Relaxed structures from a DFT study of Rh(C2H4)2Cp adsorbed on Rh(111) precovered with 5.1 H per nm²

They can include metastable forms and reference structures, such as a clean host or a free molecule. Learned potentials proposed many of the starting structures, and made any amorphous part.

A slab (C9H21Rh101), relaxed in rev-vdW-DF2 with the first 50 atoms held:
131
Lattice="13.4753 0 0 -6.7377 11.67 0 0 0 27.5" pbc="T T F"
Rh 0 1.556 6
Rh 2.695 1.556 6
Rh 5.39 1.556 6
Rh 8.085 1.556 6
Rh 10.78 1.556 6
Rh -1.347 3.89 6
Rh 1.348 3.89 6
Rh 4.043 3.89 6
Rh 6.738 3.89 6
Rh 9.433 3.89 6
Rh -2.695 6.224 6
Rh 0 6.224 6
Rh 2.695 6.224 6
Rh 5.39 6.224 6
Rh 8.085 6.224 6
Rh -4.043 8.558 6
Rh -1.347 8.558 6
Rh 1.348 8.558 6
Rh 4.043 8.558 6
Rh 6.738 8.558 6
Rh -5.39 10.892 6
Rh -2.695 10.892 6
Rh 0 10.892 6
Rh 2.695 10.892 6
Rh 5.39 10.892 6
Rh 1.348 0.778 8.2
Rh 4.043 0.778 8.2
Rh 6.738 0.778 8.2
Rh 9.433 0.778 8.2
Rh 12.128 0.778 8.2
Rh 0 3.112 8.2
Rh 2.695 3.112 8.2
Rh 5.39 3.112 8.2
Rh 8.085 3.112 8.2
Rh 10.78 3.112 8.2
Rh -1.347 5.446 8.2
Rh 1.348 5.446 8.2
Rh 4.043 5.446 8.2
Rh 6.738 5.446 8.2
Rh 9.433 5.446 8.2
Rh -2.695 7.78 8.2
Rh 0 7.78 8.2
Rh 2.695 7.78 8.2
Rh 5.39 7.78 8.2
Rh 8.085 7.78 8.2
Rh -4.043 10.114 8.2
Rh -1.347 10.114 8.2
Rh 1.348 10.114 8.2
Rh 4.043 10.114 8.2
Rh 6.738 10.114 8.2
Rh 13.472 0 10.36
Rh 1.348 2.333 10.361
Rh 4.039 2.332 10.362
Rh 6.737 2.331 10.359
Rh 9.43 2.332 10.365
Rh 12.126 2.333 10.36
Rh -2.696 4.669 10.362
Rh -0.001 4.673 10.36
Rh 2.693 4.668 10.365
Rh 5.388 4.668 10.363
Rh 8.086 4.667 10.365
Rh -4.04 7.003 10.359
Rh -1.345 7.022 10.38
Rh 1.351 7.008 10.37
Rh 4.037 7.002 10.361
Rh 6.737 7.002 10.361
Rh -5.388 9.337 10.361
Rh -2.681 9.33 10.377
Rh 0.005 9.341 10.374
Rh 2.689 9.331 10.373
Rh 5.39 9.334 10.361
Rh -4.04 11.666 10.365
Rh -1.337 11.664 10.373
Rh 1.342 11.665 10.371
Rh 4.034 11.667 10.363
Rh 8.071 1.54 12.547
Rh -0.026 1.562 12.547
Rh 5.399 1.583 12.542
Rh -1.338 3.892 12.548
Rh 1.332 3.864 12.548
Rh 6.716 3.903 12.547
Rh -2.711 6.219 12.524
Rh -0.035 6.197 12.526
Rh 5.411 6.233 12.546
Rh 4.049 8.536 12.547
Rh -4.043 8.565 12.543
Rh -5.413 10.868 12.55
Rh -2.729 10.879 12.527
Rh 2.693 10.923 12.539
Rh 5.404 10.9 12.55
Rh 10.786 1.537 12.551
Rh 2.686 1.588 12.579
Rh 4.048 3.871 12.551
Rh 9.431 3.92 12.585
Rh 2.701 6.242 12.58
Rh 8.083 6.208 12.552
Rh 1.35 8.547 12.581
Rh 6.716 8.568 12.553
Rh -0.011 10.91 12.602
Rh -1.359 8.546 12.687
H 1.323 0.78 13.536
H 4.049 0.808 13.529
H 8.066 3.119 13.538
H 10.805 3.112 13.542
H 1.332 5.436 13.531
H 4.063 5.455 13.542
H 8.078 7.778 13.538
H 4.059 10.108 13.528
C -0.538 8.191 14.745
C 0.891 8.556 14.753
C -1.316 9.432 14.798
C -0.381 10.571 14.781
H -0.909 7.206 15.032
H -2.374 9.512 15.048
C 0.951 10.005 14.95
H 1.674 7.87 15.084
H 1.868 10.585 15.065
H -0.663 11.579 15.088
Rh -0.078 9.356 16.786
H 2.555 9.539 17.296
H -2.672 9.138 17.464
H -1.2 7.129 17.808
H 1.115 11.551 17.752
C 1.697 9.463 17.97
C -1.774 9.213 18.084
C 0.886 10.588 18.217
C -0.946 8.088 18.267
H 1.756 8.648 18.694
H -1.799 10.013 18.825
H 0.315 10.655 19.147
H -0.321 8.012 19.161

A slab (C9H21Rh101), relaxed in rev-vdW-DF2 with the first 50 atoms held:
131
Lattice="13.4753 0 0 -6.7377 11.67 0 0 0 27.5" pbc="T T F"
Rh 0 1.556 6
Rh 2.695 1.556 6
Rh 5.39 1.556 6
Rh 8.085 1.556 6
Rh 10.78 1.556 6
Rh -1.347 3.89 6
Rh 1.348 3.89 6
Rh 4.043 3.89 6
Rh 6.738 3.89 6
Rh 9.433 3.89 6
Rh -2.695 6.224 6
Rh 0 6.224 6
Rh 2.695 6.224 6
Rh 5.39 6.224 6
Rh 8.085 6.224 6
Rh -4.043 8.558 6
Rh -1.347 8.558 6
Rh 1.348 8.558 6
Rh 4.043 8.558 6
Rh 6.738 8.558 6
Rh -5.39 10.892 6
Rh -2.695 10.892 6
Rh 0 10.892 6
Rh 2.695 10.892 6
Rh 5.39 10.892 6
Rh 1.348 0.778 8.2
Rh 4.043 0.778 8.2
Rh 6.738 0.778 8.2
Rh 9.433 0.778 8.2
Rh 12.128 0.778 8.2
Rh 0 3.112 8.2
Rh 2.695 3.112 8.2
Rh 5.39 3.112 8.2
Rh 8.085 3.112 8.2
Rh 10.78 3.112 8.2
Rh -1.347 5.446 8.2
Rh 1.348 5.446 8.2
Rh 4.043 5.446 8.2
Rh 6.738 5.446 8.2
Rh 9.433 5.446 8.2
Rh -2.695 7.78 8.2
Rh 0 7.78 8.2
Rh 2.695 7.78 8.2
Rh 5.39 7.78 8.2
Rh 8.085 7.78 8.2
Rh -4.043 10.114 8.2
Rh -1.347 10.114 8.2
Rh 1.348 10.114 8.2
Rh 4.043 10.114 8.2
Rh 6.738 10.114 8.2
Rh 2.695 0 10.358
Rh 5.391 0.003 10.362
Rh 10.78 0.003 10.373
Rh 1.34 2.333 10.359
Rh 4.046 2.334 10.36
Rh 6.742 2.33 10.371
Rh 9.436 2.328 10.373
Rh 12.121 2.33 10.371
Rh -0.001 4.668 10.368
Rh 2.691 4.667 10.358
Rh 5.392 4.662 10.36
Rh 8.085 4.664 10.363
Rh 10.781 4.664 10.353
Rh -4.044 7.004 10.364
Rh -1.345 7.002 10.364
Rh 1.348 7.005 10.365
Rh 4.041 7.01 10.353
Rh 6.738 7.003 10.358
Rh -5.392 9.338 10.361
Rh -2.698 9.335 10.364
Rh 0.001 9.339 10.356
Rh 2.692 9.355 10.376
Rh 5.392 9.354 10.374
Rh 1.357 11.667 10.383
Rh 6.727 11.665 10.376
Rh 0.029 1.548 12.527
Rh 2.695 1.556 12.528
Rh 4.025 3.899 12.545
Rh 9.457 3.914 12.543
Rh -2.694 6.214 12.523
Rh 2.727 6.231 12.544
Rh 5.381 6.227 12.525
Rh 4.037 8.513 12.498
Rh 6.72 8.545 12.54
Rh -1.369 8.564 12.549
Rh 1.348 8.571 12.544
Rh -5.391 10.909 12.544
Rh -2.687 10.901 12.549
Rh -0.02 10.863 12.541
Rh 5.342 1.538 12.581
Rh 8.086 1.558 12.557
Rh 10.78 1.553 12.585
Rh -1.385 3.906 12.552
Rh 1.37 3.876 12.574
Rh 6.732 3.937 12.58
Rh -0.025 6.22 12.588
Rh 8.079 6.208 12.55
Rh -4.022 8.538 12.581
Rh 2.688 10.867 12.68
Rh 5.413 10.874 12.665
H 6.703 0.741 13.528
H -0.007 3.109 13.53
H 5.363 3.129 13.542
H 8.115 3.152 13.536
H 1.382 5.435 13.535
H -0.012 7.793 13.549
H 8.083 7.756 13.547
H -4.023 10.113 13.543
C 10.806 1.003 14.681
C 4.822 10.386 14.74
C 9.639 0.103 14.815
C 11.991 0.117 14.771
C 3.35 10.378 14.759
H 8.628 0.436 15.045
H 12.999 0.461 14.998
H 10.809 2.016 15.102
H 2.761 9.516 15.072
H 5.426 9.535 15.055
Rh 4.077 11.469 16.731
H 1.626 10.526 17.25
H -0.226 0.688 17.402
H 8.809 1.291 17.69
H 6.024 9.911 17.736
C 2.432 10.825 17.926
C 12.404 0.373 18.021
C 9.427 0.521 18.16
C 5.392 10.672 18.202
H 2.713 10.068 18.66
H 12.092 1.105 18.768
H 9.913 0.832 19.088
H 4.862 10.335 19.097

A slab (C9H21Rh101), relaxed in rev-vdW-DF2 with the first 50 atoms held:
131
Lattice="13.4753 0 0 -6.7377 11.67 0 0 0 27.5" pbc="T T F"
Rh 0 1.556 6
Rh 2.695 1.556 6
Rh 5.39 1.556 6
Rh 8.085 1.556 6
Rh 10.78 1.556 6
Rh -1.347 3.89 6
Rh 1.348 3.89 6
Rh 4.043 3.89 6
Rh 6.738 3.89 6
Rh 9.433 3.89 6
Rh -2.695 6.224 6
Rh 0 6.224 6
Rh 2.695 6.224 6
Rh 5.39 6.224 6
Rh 8.085 6.224 6
Rh -4.043 8.558 6
Rh -1.347 8.558 6
Rh 1.348 8.558 6
Rh 4.043 8.558 6
Rh 6.738 8.558 6
Rh -5.39 10.892 6
Rh -2.695 10.892 6
Rh 0 10.892 6
Rh 2.695 10.892 6
Rh 5.39 10.892 6
Rh 1.348 0.778 8.2
Rh 4.043 0.778 8.2
Rh 6.738 0.778 8.2
Rh 9.433 0.778 8.2
Rh 12.128 0.778 8.2
Rh 0 3.112 8.2
Rh 2.695 3.112 8.2
Rh 5.39 3.112 8.2
Rh 8.085 3.112 8.2
Rh 10.78 3.112 8.2
Rh -1.347 5.446 8.2
Rh 1.348 5.446 8.2
Rh 4.043 5.446 8.2
Rh 6.738 5.446 8.2
Rh 9.433 5.446 8.2
Rh -2.695 7.78 8.2
Rh 0 7.78 8.2
Rh 2.695 7.78 8.2
Rh 5.39 7.78 8.2
Rh 8.085 7.78 8.2
Rh -4.043 10.114 8.2
Rh -1.347 10.114 8.2
Rh 1.348 10.114 8.2
Rh 4.043 10.114 8.2
Rh 6.738 10.114 8.2
Rh -0.003 0.003 10.356
Rh 10.773 0 10.359
Rh 1.341 2.339 10.36
Rh 4.044 2.332 10.361
Rh 6.74 2.33 10.357
Rh 9.433 2.333 10.366
Rh 12.124 2.337 10.368
Rh -2.691 4.667 10.37
Rh -0.004 4.673 10.372
Rh 2.69 4.67 10.361
Rh 5.39 4.668 10.362
Rh 8.085 4.668 10.354
Rh -4.038 7.002 10.357
Rh -1.346 7.009 10.383
Rh 1.344 7.009 10.374
Rh 4.038 7.004 10.35
Rh 6.739 7.005 10.363
Rh -5.388 9.336 10.366
Rh -2.679 9.323 10.376
Rh 0.002 9.332 10.374
Rh 2.686 9.335 10.365
Rh 5.39 9.337 10.361
Rh -4.039 11.667 10.355
Rh -1.33 11.661 10.376
Rh 1.337 11.664 10.378
Rh 0.012 1.529 12.547
Rh 2.694 1.55 12.524
Rh 5.383 1.555 12.539
Rh 6.753 3.91 12.547
Rh -2.733 6.239 12.547
Rh 2.733 6.237 12.542
Rh 5.376 6.231 12.527
Rh 8.076 6.198 12.544
Rh 4.04 8.545 12.521
Rh -4.039 8.559 12.54
Rh -5.374 10.92 12.55
Rh -2.738 10.914 12.499
Rh 2.721 10.875 12.522
Rh 5.376 10.901 12.544
Rh 10.79 1.537 12.578
Rh 8.053 1.577 12.55
Rh -1.365 3.878 12.615
Rh 1.388 3.866 12.576
Rh 4.029 3.9 12.551
Rh 9.388 3.909 12.554
Rh 0.003 6.231 12.554
Rh 6.705 8.545 12.584
Rh 1.355 8.57 12.585
Rh -1.377 8.57 12.676
Rh -0.021 10.914 12.684
H 9.434 0.769 13.525
H 0.022 3.079 13.548
H 5.392 3.117 13.534
H -1.383 5.458 13.535
H 1.403 5.454 13.532
H 8.08 7.76 13.536
H 6.727 10.133 13.534
H 10.756 3.105 13.554
C 0.885 8.834 14.69
C -0.472 8.255 14.81
C -1.47 9.325 14.761
C 0.692 10.296 14.803
C -0.741 10.603 14.769
H -0.678 7.208 15.024
H 1.487 11.005 15.031
H 1.769 8.329 15.098
H -2.507 9.228 15.084
H -1.189 11.545 15.084
Rh -0.133 9.417 16.744
H 6.824 0.355 17.317
H -0.372 6.827 17.382
H -2.371 8.318 17.742
H 2.101 10.563 17.674
C -0.292 7.717 18.011
C 0.025 11.154 17.976
C -1.41 8.553 18.209
C 1.151 10.327 18.163
H -0.759 11.211 18.733
H 0.507 7.675 18.754
H -1.483 9.163 19.113
H 1.246 9.735 19.076

A slab (C9H21Rh101), relaxed in rev-vdW-DF2 with the first 50 atoms held:
131
Lattice="13.4753 0 0 -6.7377 11.67 0 0 0 27.5" pbc="T T F"
Rh 0 1.556 6
Rh 2.695 1.556 6
Rh 5.39 1.556 6
Rh 8.085 1.556 6
Rh 10.78 1.556 6
Rh -1.347 3.89 6
Rh 1.348 3.89 6
Rh 4.043 3.89 6
Rh 6.738 3.89 6
Rh 9.433 3.89 6
Rh -2.695 6.224 6
Rh 0 6.224 6
Rh 2.695 6.224 6
Rh 5.39 6.224 6
Rh 8.085 6.224 6
Rh -4.043 8.558 6
Rh -1.347 8.558 6
Rh 1.348 8.558 6
Rh 4.043 8.558 6
Rh 6.738 8.558 6
Rh -5.39 10.892 6
Rh -2.695 10.892 6
Rh 0 10.892 6
Rh 2.695 10.892 6
Rh 5.39 10.892 6
Rh 1.348 0.778 8.2
Rh 4.043 0.778 8.2
Rh 6.738 0.778 8.2
Rh 9.433 0.778 8.2
Rh 12.128 0.778 8.2
Rh 0 3.112 8.2
Rh 2.695 3.112 8.2
Rh 5.39 3.112 8.2
Rh 8.085 3.112 8.2
Rh 10.78 3.112 8.2
Rh -1.347 5.446 8.2
Rh 1.348 5.446 8.2
Rh 4.043 5.446 8.2
Rh 6.738 5.446 8.2
Rh 9.433 5.446 8.2
Rh -2.695 7.78 8.2
Rh 0 7.78 8.2
Rh 2.695 7.78 8.2
Rh 5.39 7.78 8.2
Rh 8.085 7.78 8.2
Rh -4.043 10.114 8.2
Rh -1.347 10.114 8.2
Rh 1.348 10.114 8.2
Rh 4.043 10.114 8.2
Rh 6.738 10.114 8.2
Rh 5.386 9.335 10.35
Rh 5.392 0 10.363
Rh 8.088 0.003 10.377
Rh 10.769 0.002 10.371
Rh 13.473 0 10.359
Rh 1.347 2.332 10.36
Rh 4.042 2.333 10.36
Rh 6.751 2.325 10.381
Rh 9.431 2.324 10.373
Rh 12.12 2.332 10.365
Rh -0.002 4.666 10.359
Rh 2.695 4.671 10.361
Rh 5.388 4.667 10.36
Rh 8.085 4.667 10.36
Rh 10.777 4.664 10.365
Rh -4.042 7.001 10.372
Rh -1.35 7 10.361
Rh 1.35 7.002 10.359
Rh 4.041 7.003 10.363
Rh 6.738 7 10.361
Rh -5.389 9.335 10.363
Rh -2.696 9.336 10.364
Rh 0 9.336 10.358
Rh 2.694 9.354 10.392
Rh -4.04 11.668 10.368
Rh -0.021 1.568 12.542
Rh 5.39 1.59 12.536
Rh -1.333 3.865 12.548
Rh 1.343 3.892 12.527
Rh 6.719 3.897 12.525
Rh 9.421 3.892 12.533
Rh 0.016 6.228 12.548
Rh -1.355 8.531 12.546
Rh 1.323 8.547 12.539
Rh 4.07 8.564 12.544
Rh 6.707 8.569 12.546
Rh -0.002 10.879 12.524
Rh 5.408 10.874 12.507
Rh 2.685 1.59 12.579
Rh 10.792 1.569 12.566
Rh 4.034 3.877 12.55
Rh -2.69 6.247 12.583
Rh 2.669 6.205 12.584
Rh 5.407 6.223 12.552
Rh 8.052 6.211 12.583
Rh -4.037 8.585 12.553
Rh -5.407 10.87 12.553
Rh -2.717 10.878 12.586
Rh 8.05 1.577 12.654
Rh 2.701 10.872 12.683
H 1.322 0.782 13.536
H 4.045 0.807 13.541
H -1.322 5.445 13.54
H 4.047 5.426 13.545
H 9.42 5.44 13.548
H 2.679 7.791 13.535
H 8.061 7.793 13.533
H -1.352 10.079 13.545
C 10.332 1.268 14.68
C 3.387 11.476 14.727
C 7.97 0.829 14.751
C 8.99 1.873 14.823
C 1.945 11.21 14.776
H 8.804 2.931 15.01
H 4.163 10.764 15.011
H 6.933 0.943 15.068
H 11.235 1.742 15.082
H 1.482 10.269 15.069
Rh 9.248 0.707 16.731
H 9.834 3.276 17.23
H 1.926 9.854 17.437
H 7.476 2.493 17.645
H 4.288 10.65 17.768
C 9.639 2.442 17.91
C 2.128 10.74 18.046
C 8.32 1.999 18.134
C 3.453 11.192 18.22
H 10.418 2.27 18.654
H 1.36 10.962 18.788
H 10.454 0.102 19.107
H 8.069 1.486 19.066

A slab (C9H21Rh101), relaxed in rev-vdW-DF2 with the first 50 atoms held:
131
Lattice="13.4753 0 0 -6.7377 11.67 0 0 0 27.5" pbc="T T F"
Rh 0 1.556 6
Rh 2.695 1.556 6
Rh 5.39 1.556 6
Rh 8.085 1.556 6
Rh 10.78 1.556 6
Rh -1.347 3.89 6
Rh 1.348 3.89 6
Rh 4.043 3.89 6
Rh 6.738 3.89 6
Rh 9.433 3.89 6
Rh -2.695 6.224 6
Rh 0 6.224 6
Rh 2.695 6.224 6
Rh 5.39 6.224 6
Rh 8.085 6.224 6
Rh -4.043 8.558 6
Rh -1.347 8.558 6
Rh 1.348 8.558 6
Rh 4.043 8.558 6
Rh 6.738 8.558 6
Rh -5.39 10.892 6
Rh -2.695 10.892 6
Rh 0 10.892 6
Rh 2.695 10.892 6
Rh 5.39 10.892 6
Rh 1.348 0.778 8.2
Rh 4.043 0.778 8.2
Rh 6.738 0.778 8.2
Rh 9.433 0.778 8.2
Rh 12.128 0.778 8.2
Rh 0 3.112 8.2
Rh 2.695 3.112 8.2
Rh 5.39 3.112 8.2
Rh 8.085 3.112 8.2
Rh 10.78 3.112 8.2
Rh -1.347 5.446 8.2
Rh 1.348 5.446 8.2
Rh 4.043 5.446 8.2
Rh 6.738 5.446 8.2
Rh 9.433 5.446 8.2
Rh -2.695 7.78 8.2
Rh 0 7.78 8.2
Rh 2.695 7.78 8.2
Rh 5.39 7.78 8.2
Rh 8.085 7.78 8.2
Rh -4.043 10.114 8.2
Rh -1.347 10.114 8.2
Rh 1.348 10.114 8.2
Rh 4.043 10.114 8.2
Rh 6.738 10.114 8.2
Rh 2.693 0.001 10.36
Rh 8.083 0.001 10.359
Rh 10.78 0.001 10.366
Rh 13.473 0.001 10.365
Rh -1.346 2.334 10.363
Rh 1.347 2.337 10.365
Rh 4.04 2.337 10.363
Rh 6.738 2.334 10.364
Rh 9.435 2.334 10.361
Rh -2.695 4.669 10.354
Rh 0.004 4.667 10.365
Rh 2.695 4.668 10.373
Rh 5.386 4.669 10.364
Rh 8.085 4.668 10.363
Rh -4.042 7.005 10.364
Rh -1.346 7.002 10.361
Rh 1.35 6.999 10.364
Rh 4.04 7 10.364
Rh 6.737 7.004 10.355
Rh -5.388 9.337 10.365
Rh -2.696 9.338 10.367
Rh -0.002 9.336 10.356
Rh 2.697 9.336 10.359
Rh 5.389 9.34 10.365
Rh -1.346 11.668 10.363
Rh 2.696 1.537 12.547
Rh 5.393 1.549 12.529
Rh 8.09 1.53 12.548
Rh -1.362 3.895 12.53
Rh 9.454 3.91 12.548
Rh -2.697 6.195 12.544
Rh -0.017 6.233 12.548
Rh 5.419 6.24 12.545
Rh 8.073 6.231 12.531
Rh 6.737 8.544 12.528
Rh -1.318 8.567 12.546
Rh 1.338 8.564 12.523
Rh -5.406 10.9 12.548
Rh 0 10.884 12.541
Rh 2.665 10.897 12.548
Rh 0.01 1.566 12.55
Rh 10.768 1.58 12.554
Rh 1.308 3.871 12.584
Rh 4.079 3.869 12.582
Rh 6.728 3.898 12.553
Rh 2.695 6.266 12.583
Rh -4.068 8.542 12.586
Rh 4.039 8.543 12.552
Rh -2.673 10.918 12.555
Rh 5.412 10.876 12.581
H 12.142 0.781 13.542
H 2.693 3.076 13.542
H 8.096 3.127 13.521
H 1.32 5.462 13.544
H 4.082 5.465 13.536
H -2.684 7.757 13.528
H -4.053 10.121 13.534
H 4.043 10.091 13.541
H 7.922 1.051 14.952
H 1.796 8.591 15.016
H -1.975 11.123 15.045
H 5.716 1.025 15.163
H -0.851 8.13 15.332
H 2.559 11.628 15.493
C 5.371 0.116 15.675
C 8.36 0.455 15.765
C 1.218 8.732 15.932
C -0.166 8.485 16.101
Rh 0.251 10.701 16.565
C 5.209 0.112 17.077
C 8.075 0.779 17.111
C 1.74 9.202 17.188
H 7.424 1.627 17.334
H 2.778 9.464 17.381
C -0.503 8.783 17.464
H -2.248 11.099 17.535
H 5.413 1.01 17.662
H 8.796 0.545 17.9
H -1.494 8.685 17.902
C 0.681 9.183 18.153
H 0.761 9.435 19.206
